Relaxed structures from a DFT study of Ag on Co's site in Co (P63/mmc)

They can include metastable forms and reference structures, such as a clean host or a free molecule. Learned potentials proposed many of the starting structures, and made any amorphous part.

A periodic cell (AgCo95, net moment 161.1 μB), relaxed in RPBE:
96
Lattice="10.0649 0 0 -5.0325 8.7165 0 0 0 12.2159" pbc="T T T"
Co 2.584 1.44 1.013
Co 7.488 1.44 1.013
Ag 0.004 1.454 1.013
Co 5.036 1.455 1.013
Co 3.787 3.638 1.013
Co 6.286 3.638 1.013
Co -1.274 3.696 1.013
Co 1.282 3.696 1.013
Co -2.513 5.812 1.013
Co 0.004 5.827 1.013
Co 2.521 5.812 1.013
Co 5.036 5.802 1.013
Co -3.727 7.943 1.013
Co 3.734 7.943 1.013
Co -1.241 7.984 1.013
Co 1.249 7.984 1.013
Co 2.521 2.908 3.045
Co 5.036 2.907 3.049
Co 7.551 2.908 3.045
Co 3.778 5.086 3.049
Co 6.294 5.086 3.05
Co 5.036 7.263 3.045
Co 1.298 0.707 3.114
Co 3.787 0.725 3.056
Co 6.285 0.725 3.056
Co 8.774 0.707 3.114
Co 0.004 2.948 3.114
Co -1.257 5.095 3.056
Co 1.264 5.095 3.056
Co -2.505 7.259 3.056
Co 0.004 7.265 3.058
Co 2.512 7.259 3.056
Co 0.004 1.454 5.115
Co 2.526 1.458 5.088
Co 5.036 1.455 5.09
Co 7.546 1.458 5.088
Co -1.261 3.637 5.088
Co 1.268 3.637 5.088
Co 3.779 3.634 5.085
Co 6.293 3.634 5.085
Co -2.514 5.812 5.089
Co 0.004 5.813 5.093
Co 2.521 5.812 5.09
Co 5.036 5.811 5.085
Co -3.771 7.984 5.088
Co -1.254 7.991 5.093
Co 1.261 7.991 5.093
Co 3.778 7.984 5.088
Co 1.267 0.724 7.121
Co 3.781 0.726 7.12
Co 6.291 0.726 7.121
Co 8.805 0.724 7.121
Co 0.004 2.913 7.121
Co 2.522 2.908 7.12
Co 5.036 2.908 7.12
Co 7.551 2.908 7.121
Co -1.254 5.09 7.121
Co 1.262 5.09 7.12
Co 3.779 5.085 7.12
Co 6.293 5.085 7.121
Co -2.509 7.263 7.121
Co 0.004 7.265 7.12
Co 2.516 7.263 7.121
Co 5.036 7.263 7.121
Co 0.004 1.454 9.126
Co 0.004 5.813 9.149
Co -1.254 7.991 9.149
Co 1.261 7.991 9.149
Co 2.526 1.458 9.154
Co 5.036 1.455 9.152
Co 7.546 1.458 9.154
Co -1.261 3.637 9.153
Co 1.269 3.637 9.154
Co 3.779 3.634 9.157
Co 6.293 3.634 9.157
Co -2.514 5.812 9.152
Co 2.521 5.812 9.152
Co 5.036 5.811 9.157
Co -3.771 7.984 9.154
Co 3.778 7.984 9.154
Co 1.298 0.707 11.127
Co 8.774 0.707 11.128
Co 0.004 2.948 11.127
Co 3.787 0.725 11.185
Co 6.285 0.725 11.185
Co 2.521 2.908 11.196
Co 5.036 2.907 11.192
Co 7.551 2.908 11.197
Co -1.256 5.095 11.185
Co 1.264 5.095 11.185
Co 3.778 5.086 11.192
Co 6.294 5.086 11.192
Co -2.505 7.258 11.185
Co 0.004 7.265 11.183
Co 2.513 7.259 11.185
Co 5.036 7.263 11.197

The perfect supercell (Co96, net moment 157.8 μB), relaxed in RPBE:
96
Lattice="10.0649 0 0 -5.0325 8.7165 0 0 0 12.2159" pbc="T T T"
Co 0 1.453 1.018
Co 2.516 1.453 1.018
Co 5.032 1.453 1.018
Co 7.549 1.453 1.018
Co -1.258 3.632 1.018
Co 1.258 3.632 1.018
Co 3.774 3.632 1.018
Co 6.291 3.632 1.018
Co -2.516 5.811 1.018
Co 0 5.811 1.018
Co 2.516 5.811 1.018
Co 5.032 5.811 1.018
Co -3.774 7.99 1.018
Co -1.258 7.99 1.018
Co 1.258 7.99 1.018
Co 3.774 7.99 1.018
Co 1.258 0.726 3.054
Co 3.774 0.726 3.054
Co 6.291 0.726 3.054
Co 8.807 0.726 3.054
Co 0 2.905 3.054
Co 2.516 2.905 3.054
Co 5.032 2.905 3.054
Co 7.549 2.905 3.054
Co -1.258 5.085 3.054
Co 1.258 5.085 3.054
Co 3.774 5.085 3.054
Co 6.291 5.085 3.054
Co -2.516 7.264 3.054
Co 0 7.264 3.054
Co 2.516 7.264 3.054
Co 5.032 7.264 3.054
Co 0 1.453 5.09
Co 2.516 1.453 5.09
Co 5.032 1.453 5.09
Co 7.549 1.453 5.09
Co -1.258 3.632 5.09
Co 1.258 3.632 5.09
Co 3.774 3.632 5.09
Co 6.291 3.632 5.09
Co -2.516 5.811 5.09
Co 0 5.811 5.09
Co 2.516 5.811 5.09
Co 5.032 5.811 5.09
Co -3.774 7.99 5.09
Co -1.258 7.99 5.09
Co 1.258 7.99 5.09
Co 3.774 7.99 5.09
Co 1.258 0.726 7.126
Co 3.774 0.726 7.126
Co 6.291 0.726 7.126
Co 8.807 0.726 7.126
Co 0 2.905 7.126
Co 2.516 2.905 7.126
Co 5.032 2.905 7.126
Co 7.549 2.905 7.126
Co -1.258 5.085 7.126
Co 1.258 5.085 7.126
Co 3.774 5.085 7.126
Co 6.291 5.085 7.126
Co -2.516 7.264 7.126
Co 0 7.264 7.126
Co 2.516 7.264 7.126
Co 5.032 7.264 7.126
Co 0 1.453 9.162
Co 2.516 1.453 9.162
Co 5.032 1.453 9.162
Co 7.549 1.453 9.162
Co -1.258 3.632 9.162
Co 1.258 3.632 9.162
Co 3.774 3.632 9.162
Co 6.291 3.632 9.162
Co -2.516 5.811 9.162
Co 0 5.811 9.162
Co 2.516 5.811 9.162
Co 5.032 5.811 9.162
Co -3.774 7.99 9.162
Co -1.258 7.99 9.162
Co 1.258 7.99 9.162
Co 3.774 7.99 9.162
Co 1.258 0.726 11.198
Co 3.774 0.726 11.198
Co 6.291 0.726 11.198
Co 8.807 0.726 11.198
Co 0 2.905 11.198
Co 2.516 2.905 11.198
Co 5.032 2.905 11.198
Co 7.549 2.905 11.198
Co -1.258 5.085 11.198
Co 1.258 5.085 11.198
Co 3.774 5.085 11.198
Co 6.291 5.085 11.198
Co -2.516 7.264 11.198
Co 0 7.264 11.198
Co 2.516 7.264 11.198
Co 5.032 7.264 11.198

A periodic cell (AgCo95, net moment 156 μB), relaxed in RPBE:
96
Lattice="10.0649 0 0 -5.0325 8.7165 0 0 0 12.2159" pbc="T T T"
Co 2.58 1.44 1.018
Co 7.485 1.44 1.018
Ag 0 1.453 1.018
Co 5.032 1.453 1.018
Co 3.782 3.637 1.018
Co 6.283 3.637 1.018
Co -1.279 3.694 1.018
Co 1.279 3.694 1.018
Co -2.517 5.811 1.018
Co 0 5.825 1.018
Co 2.517 5.811 1.018
Co 5.032 5.802 1.018
Co -3.731 7.941 1.018
Co 3.731 7.941 1.018
Co -1.246 7.983 1.018
Co 1.246 7.983 1.018
Co 1.294 0.706 3.121
Co 3.784 0.724 3.062
Co 6.281 0.724 3.062
Co 8.771 0.706 3.121
Co 0 2.947 3.121
Co 2.517 2.906 3.051
Co 5.032 2.906 3.055
Co 7.548 2.906 3.051
Co -1.261 5.094 3.062
Co 1.261 5.094 3.062
Co 3.775 5.085 3.055
Co 6.29 5.085 3.055
Co -2.509 7.257 3.062
Co 0 7.264 3.062
Co 2.509 7.257 3.062
Co 5.032 7.263 3.051
Co 0 1.453 5.118
Co 2.523 1.456 5.095
Co 5.032 1.454 5.095
Co 7.542 1.456 5.095
Co -1.265 3.636 5.095
Co 1.265 3.636 5.095
Co 3.775 3.632 5.09
Co 6.29 3.632 5.09
Co -2.517 5.81 5.095
Co 0 5.812 5.098
Co 2.517 5.81 5.095
Co 5.032 5.81 5.09
Co -3.774 7.983 5.095
Co -1.257 7.99 5.098
Co 1.257 7.99 5.098
Co 3.774 7.983 5.095
Co 1.263 0.723 7.126
Co 3.778 0.724 7.126
Co 6.287 0.724 7.126
Co 8.802 0.723 7.126
Co 0 2.911 7.126
Co 2.518 2.906 7.126
Co 5.032 2.906 7.126
Co 7.547 2.906 7.126
Co -1.257 5.089 7.126
Co 1.257 5.089 7.126
Co 3.775 5.084 7.126
Co 6.29 5.084 7.126
Co -2.512 7.262 7.126
Co 0 7.264 7.126
Co 2.512 7.262 7.126
Co 5.032 7.262 7.126
Co 0 1.453 9.134
Co 2.523 1.456 9.157
Co 5.032 1.454 9.157
Co 7.542 1.456 9.157
Co -1.265 3.636 9.157
Co 1.265 3.636 9.157
Co 3.775 3.632 9.162
Co 6.29 3.632 9.162
Co -2.517 5.81 9.157
Co 0 5.812 9.154
Co 2.517 5.81 9.157
Co 5.032 5.81 9.162
Co -3.774 7.983 9.157
Co -1.257 7.99 9.154
Co 1.257 7.99 9.154
Co 3.774 7.983 9.157
Co 1.294 0.706 11.13
Co 8.771 0.706 11.13
Co 0 2.947 11.13
Co 3.784 0.724 11.19
Co 6.281 0.724 11.19
Co 2.517 2.906 11.201
Co 5.032 2.906 11.196
Co 7.548 2.906 11.201
Co -1.261 5.094 11.19
Co 1.261 5.094 11.19
Co 3.775 5.085 11.196
Co 6.29 5.085 11.196
Co -2.509 7.257 11.19
Co 0 7.264 11.19
Co 2.509 7.257 11.19
Co 5.032 7.263 11.201

The perfect supercell (Co96, net moment 151.1 μB), relaxed in PBEsol:
96
Lattice="9.825 0 0 -4.9125 8.5087 0 0 0 11.9028" pbc="T T T"
Co 0 1.418 0.992
Co 2.456 1.418 0.992
Co 4.912 1.418 0.992
Co 7.369 1.418 0.992
Co -1.228 3.545 0.992
Co 1.228 3.545 0.992
Co 3.684 3.545 0.992
Co 6.141 3.545 0.992
Co -2.456 5.672 0.992
Co 0 5.672 0.992
Co 2.456 5.672 0.992
Co 4.912 5.672 0.992
Co -3.684 7.8 0.992
Co -1.228 7.8 0.992
Co 1.228 7.8 0.992
Co 3.684 7.8 0.992
Co 1.228 0.709 2.976
Co 3.684 0.709 2.976
Co 6.141 0.709 2.976
Co 8.597 0.709 2.976
Co 0 2.836 2.976
Co 2.456 2.836 2.976
Co 4.912 2.836 2.976
Co 7.369 2.836 2.976
Co -1.228 4.963 2.976
Co 1.228 4.963 2.976
Co 3.684 4.963 2.976
Co 6.141 4.963 2.976
Co -2.456 7.091 2.976
Co 0 7.091 2.976
Co 2.456 7.091 2.976
Co 4.912 7.091 2.976
Co 0 1.418 4.96
Co 2.456 1.418 4.96
Co 4.912 1.418 4.96
Co 7.369 1.418 4.96
Co -1.228 3.545 4.96
Co 1.228 3.545 4.96
Co 3.684 3.545 4.96
Co 6.141 3.545 4.96
Co -2.456 5.672 4.96
Co 0 5.672 4.96
Co 2.456 5.672 4.96
Co 4.912 5.672 4.96
Co -3.684 7.8 4.96
Co -1.228 7.8 4.96
Co 1.228 7.8 4.96
Co 3.684 7.8 4.96
Co 1.228 0.709 6.943
Co 3.684 0.709 6.943
Co 6.141 0.709 6.943
Co 8.597 0.709 6.943
Co 0 2.836 6.943
Co 2.456 2.836 6.943
Co 4.912 2.836 6.943
Co 7.369 2.836 6.943
Co -1.228 4.963 6.943
Co 1.228 4.963 6.943
Co 3.684 4.963 6.943
Co 6.141 4.963 6.943
Co -2.456 7.091 6.943
Co 0 7.091 6.943
Co 2.456 7.091 6.943
Co 4.912 7.091 6.943
Co 0 1.418 8.927
Co 2.456 1.418 8.927
Co 4.912 1.418 8.927
Co 7.369 1.418 8.927
Co -1.228 3.545 8.927
Co 1.228 3.545 8.927
Co 3.684 3.545 8.927
Co 6.141 3.545 8.927
Co -2.456 5.672 8.927
Co 0 5.672 8.927
Co 2.456 5.672 8.927
Co 4.912 5.672 8.927
Co -3.684 7.8 8.927
Co -1.228 7.8 8.927
Co 1.228 7.8 8.927
Co 3.684 7.8 8.927
Co 1.228 0.709 10.911
Co 3.684 0.709 10.911
Co 6.141 0.709 10.911
Co 8.597 0.709 10.911
Co 0 2.836 10.911
Co 2.456 2.836 10.911
Co 4.912 2.836 10.911
Co 7.369 2.836 10.911
Co -1.228 4.963 10.911
Co 1.228 4.963 10.911
Co 3.684 4.963 10.911
Co 6.141 4.963 10.911
Co -2.456 7.091 10.911
Co 0 7.091 10.911
Co 2.456 7.091 10.911
Co 4.912 7.091 10.911

A periodic cell (AgCo95, net moment 149.4 μB), relaxed in PBEsol:
96
Lattice="9.825 0 0 -4.9125 8.5087 0 0 0 11.9028" pbc="T T T"
Ag 0 1.418 0.992
Co 2.515 1.408 0.992
Co 4.912 1.418 0.992
Co 7.31 1.408 0.992
Co 3.691 3.549 0.992
Co 6.134 3.549 0.992
Co -1.249 3.602 0.992
Co 1.249 3.602 0.992
Co -2.456 5.673 0.992
Co 0 5.684 0.992
Co 2.456 5.673 0.992
Co 4.912 5.664 0.992
Co -3.646 7.754 0.992
Co -1.218 7.794 0.992
Co 1.218 7.794 0.992
Co 3.646 7.754 0.992
Co 1.262 0.689 3.04
Co 3.693 0.707 2.983
Co 6.132 0.707 2.983
Co 8.563 0.689 3.04
Co 2.457 2.836 2.974
Co 4.912 2.836 2.978
Co 7.368 2.836 2.974
Co 0 2.875 3.04
Co -1.23 4.972 2.983
Co 1.23 4.972 2.983
Co 3.684 4.963 2.978
Co 6.141 4.963 2.978
Co -2.45 7.084 2.983
Co 0 7.091 2.982
Co 2.45 7.084 2.983
Co 4.912 7.09 2.974
Co 0 1.418 4.978
Co 2.463 1.421 4.967
Co 4.912 1.42 4.964
Co 7.362 1.421 4.967
Co -1.234 3.55 4.967
Co 1.234 3.55 4.967
Co 3.685 3.546 4.96
Co 6.14 3.546 4.96
Co -2.458 5.672 4.964
Co 0 5.674 4.966
Co 2.458 5.672 4.964
Co 4.912 5.672 4.96
Co -3.683 7.792 4.967
Co -1.227 7.799 4.966
Co 1.227 7.799 4.966
Co 3.683 7.792 4.967
Co 1.232 0.707 6.943
Co 3.687 0.706 6.943
Co 6.138 0.706 6.943
Co 8.593 0.707 6.943
Co 0 2.841 6.943
Co 2.458 2.837 6.943
Co 4.912 2.837 6.943
Co 7.367 2.837 6.943
Co -1.227 4.967 6.943
Co 1.227 4.967 6.943
Co 3.685 4.963 6.943
Co 6.14 4.963 6.943
Co -2.452 7.089 6.943
Co 0 7.091 6.943
Co 2.452 7.089 6.943
Co 4.912 7.089 6.943
Co 0 1.418 8.908
Co 2.463 1.421 8.92
Co 4.912 1.42 8.922
Co 7.362 1.421 8.92
Co -1.234 3.55 8.92
Co 1.234 3.55 8.92
Co 3.685 3.546 8.927
Co 6.14 3.546 8.927
Co -2.458 5.672 8.922
Co 0 5.674 8.921
Co 2.458 5.672 8.922
Co 4.912 5.672 8.927
Co -3.683 7.792 8.92
Co -1.227 7.799 8.921
Co 1.227 7.799 8.921
Co 3.683 7.792 8.92
Co 1.262 0.689 10.847
Co 8.563 0.689 10.847
Co 0 2.875 10.847
Co 3.693 0.707 10.903
Co 6.132 0.707 10.903
Co 2.457 2.836 10.913
Co 4.912 2.836 10.909
Co 7.368 2.836 10.913
Co -1.23 4.972 10.903
Co 1.23 4.972 10.903
Co 3.684 4.963 10.909
Co 6.141 4.963 10.909
Co -2.45 7.084 10.903
Co 0 7.091 10.905
Co 2.45 7.084 10.903
Co 4.912 7.09 10.913
